Relaxed structures from a DFT study of the CsCl-type RhAl(110) / 8 O atoms per nm² / CsCl-type RhAl(110) junction

They can include metastable forms and reference structures, such as a clean host or a free molecule. Learned potentials proposed many of the starting structures, and made any amorphous part.

One of the parted halves (Al24Rh25), relaxed in r2SCAN with the first 20 atoms held:
49
Lattice="7.296 0 0 2.432 8.5984 0 0 0 35" pbc="T T F"
Rh 3.648 0 6.5
Al 6.08 0.86 6.5
Rh 1.216 1.72 6.5
Al 3.648 2.58 6.5
Rh 6.08 3.439 6.5
Al 1.216 4.299 6.5
Rh 3.648 5.159 6.5
Al 6.08 6.019 6.5
Rh 8.512 6.879 6.5
Al 3.648 7.739 6.5
Rh 0 0 8.606
Al 2.432 0.86 8.606
Rh 4.864 1.72 8.606
Al 7.296 2.58 8.606
Rh 2.432 3.439 8.606
Al 4.864 4.299 8.606
Rh 7.296 5.159 8.606
Al 2.432 6.019 8.606
Rh 4.864 6.879 8.606
Al 7.296 7.739 8.606
Rh 3.651 0.006 10.693
Al 6.096 0.846 10.73
Rh 1.219 1.72 10.692
Al 3.65 2.578 10.696
Rh 6.08 3.439 10.695
Al 8.51 4.301 10.696
Rh 3.645 5.159 10.692
Al 6.064 6.032 10.73
Rh 8.508 6.873 10.693
Al 3.648 7.739 10.726
Rh 2.432 3.44 12.74
Al 2.412 0.834 12.843
Rh 4.856 1.738 12.759
Al 7.294 2.568 12.83
Al 4.865 4.311 12.83
Rh 7.304 5.141 12.759
Al 2.452 6.045 12.843
Rh 4.869 6.884 12.797
Al 7.296 7.739 12.838
Rh 9.722 8.593 12.797
Rh 3.689 0.066 14.813
Rh 1.238 1.765 14.804
Rh 6.08 3.44 14.832
Rh 3.627 5.114 14.803
Rh 8.471 6.813 14.812
Al 6.085 0.837 14.91
Al 3.651 2.622 14.916
Al 1.213 4.257 14.916
Al 6.075 6.042 14.91

One of the parted halves (Al29O5Rh28), relaxed in r2SCAN with the first 20 atoms held:
62
Lattice="7.296 0 0 2.432 8.5984 0 0 0 35" pbc="T T F"
Al 2.168 0.53 25.54
Rh 4.6 1.39 25.54
Al 7.032 2.249 25.54
Rh 2.168 3.109 25.54
Al 4.6 3.969 25.54
Rh 7.032 4.829 25.54
Al 2.168 5.689 25.54
Rh 4.6 6.549 25.54
Al 7.032 7.408 25.54
Rh 9.464 8.268 25.54
Al 5.816 0.53 27.646
Rh 0.952 1.39 27.646
Al 3.384 2.249 27.646
Rh 5.816 3.109 27.646
Al 8.248 3.969 27.646
Rh 3.384 4.829 27.646
Al 5.816 5.689 27.646
Rh 8.248 6.549 27.646
Al 3.384 7.408 27.646
Rh 5.816 8.268 27.646
O 5.918 3.446 16.005
O 8.042 6.257 16.15
O 5.898 8.439 16.228
O 1.005 1.475 16.533
O 3.398 7.086 16.583
Al 4.244 8.524 16.845
Al 6.795 2.251 17.012
Al 4.594 3.879 17.138
Al 2.253 5.921 17.074
Al 7.045 7.379 17.068
Rh 2.231 3.206 17.262
Rh 4.476 1.314 17.368
Rh 7.037 4.823 17.407
Al 5.863 0.461 19.199
Rh 3.403 4.854 19.22
Al 5.754 5.752 19.221
Rh 0.967 1.388 19.29
Al 3.365 2.312 19.28
Rh 5.828 3.076 19.274
Al 8.284 3.943 19.272
Rh 8.198 6.531 19.288
Rh 5.821 8.271 19.302
Al 2.139 0.506 21.294
Al 7.049 2.219 21.321
Al 4.597 3.99 21.311
Al 2.197 5.72 21.28
Rh 4.603 6.548 21.347
Al 7.024 7.412 21.327
Rh 9.449 8.257 21.341
Rh 4.602 1.415 21.379
Rh 2.177 3.123 21.41
Rh 7.029 4.795 21.379
Al 5.832 0.519 23.419
Al 5.801 5.698 23.422
Rh 8.244 6.541 23.444
Al 3.382 7.411 23.423
Rh 5.818 8.275 23.447
Rh 0.955 1.386 23.457
Al 3.393 2.247 23.451
Rh 5.816 3.108 23.462
Al 8.242 3.973 23.451
Rh 3.384 4.835 23.456

One of the parted halves (Al30O5Rh28), relaxed in r2SCAN with the first 20 atoms held:
63
Lattice="7.296 0 0 2.432 8.5984 0 0 0 35" pbc="T T F"
Rh 3.648 0 6.5
Al 6.08 0.86 6.5
Rh 1.216 1.72 6.5
Al 3.648 2.58 6.5
Rh 6.08 3.439 6.5
Al 1.216 4.299 6.5
Rh 3.648 5.159 6.5
Al 6.08 6.019 6.5
Rh 8.512 6.879 6.5
Al 3.648 7.739 6.5
Rh 0 0 8.606
Al 2.432 0.86 8.606
Rh 4.864 1.72 8.606
Al 7.296 2.58 8.606
Rh 2.432 3.439 8.606
Al 4.864 4.299 8.606
Rh 7.296 5.159 8.606
Al 2.432 6.019 8.606
Rh 4.864 6.879 8.606
Al 7.296 7.739 8.606
Rh 3.653 0.005 10.704
Al 6.099 0.847 10.729
Rh 1.218 1.708 10.687
Al 3.656 2.574 10.692
Rh 6.079 3.441 10.682
Al 8.501 4.304 10.695
Rh 3.645 5.167 10.686
Al 6.064 6.029 10.725
Rh 8.507 6.874 10.708
Al 3.647 7.738 10.723
Rh 2.434 3.442 12.713
Rh 4.875 1.745 12.773
Al 7.299 2.565 12.811
Al 4.857 4.313 12.822
Rh 7.283 5.134 12.778
Rh 4.865 6.872 12.803
Al 7.293 7.741 12.837
Rh 2.437 8.596 12.813
Al 2.422 0.821 12.859
Al 2.448 6.049 12.863
Rh 1.216 1.75 14.839
Rh 3.671 0.019 14.906
Al 6.134 0.801 14.936
Al 3.632 2.599 14.851
Rh 6.087 3.448 14.878
Al 1.218 4.301 14.867
Rh 3.623 5.135 14.9
Rh 8.452 6.858 14.859
Al 6.003 6.085 14.951
Rh 4.874 1.783 16.825
Rh 2.371 3.391 16.809
Rh 7.18 5.138 16.891
Al 4.825 4.189 17.04
Al 2.282 0.512 17.118
Al 7.216 2.514 17.067
Al 2.719 6.167 17.143
Al 7.502 7.88 17.108
O 3.793 7.598 17.327
O 1.346 1.825 17.887
Al 5.203 6.635 17.905
O 8.478 6.628 17.894
O 4.053 5.307 18.245
O 6.062 8.169 18.184

One of the parted halves (Al23Rh25), relaxed in r2SCAN with the first 20 atoms held:
48
Lattice="7.296 0 0 2.432 8.5984 0 0 0 35" pbc="T T F"
Al 2.168 0.53 25.54
Rh 4.6 1.39 25.54
Al 7.032 2.249 25.54
Rh 2.168 3.109 25.54
Al 4.6 3.969 25.54
Rh 7.032 4.829 25.54
Al 2.168 5.689 25.54
Rh 4.6 6.549 25.54
Al 7.032 7.408 25.54
Rh 9.464 8.268 25.54
Al 5.816 0.53 27.646
Rh 0.952 1.39 27.646
Al 3.384 2.249 27.646
Rh 5.816 3.109 27.646
Al 8.248 3.969 27.646
Rh 3.384 4.829 27.646
Al 5.816 5.689 27.646
Rh 8.248 6.549 27.646
Al 3.384 7.408 27.646
Rh 5.816 8.268 27.646
Al 5.86 0.549 19.274
Rh 0.984 1.44 19.343
Al 3.384 2.249 19.268
Rh 5.784 3.058 19.343
Al 8.205 3.949 19.274
Rh 3.28 4.698 19.361
Rh 8.249 6.548 19.389
Rh 5.921 8.399 19.362
Al 2.147 0.5 21.31
Al 7.032 2.249 21.327
Al 4.622 3.999 21.31
Al 2.181 5.721 21.315
Rh 4.601 6.549 21.346
Al 7.021 7.376 21.316
Rh 4.592 1.395 21.416
Rh 2.177 3.104 21.416
Rh 7.029 4.821 21.363
Rh 9.468 8.276 21.364
Al 5.837 0.515 23.425
Al 8.228 3.984 23.425
Al 5.799 5.7 23.403
Al 3.403 7.397 23.403
Rh 0.959 1.393 23.457
Al 3.384 2.25 23.455
Rh 5.81 3.106 23.457
Rh 3.378 4.824 23.464
Rh 8.248 6.549 23.464
Rh 5.823 8.273 23.463
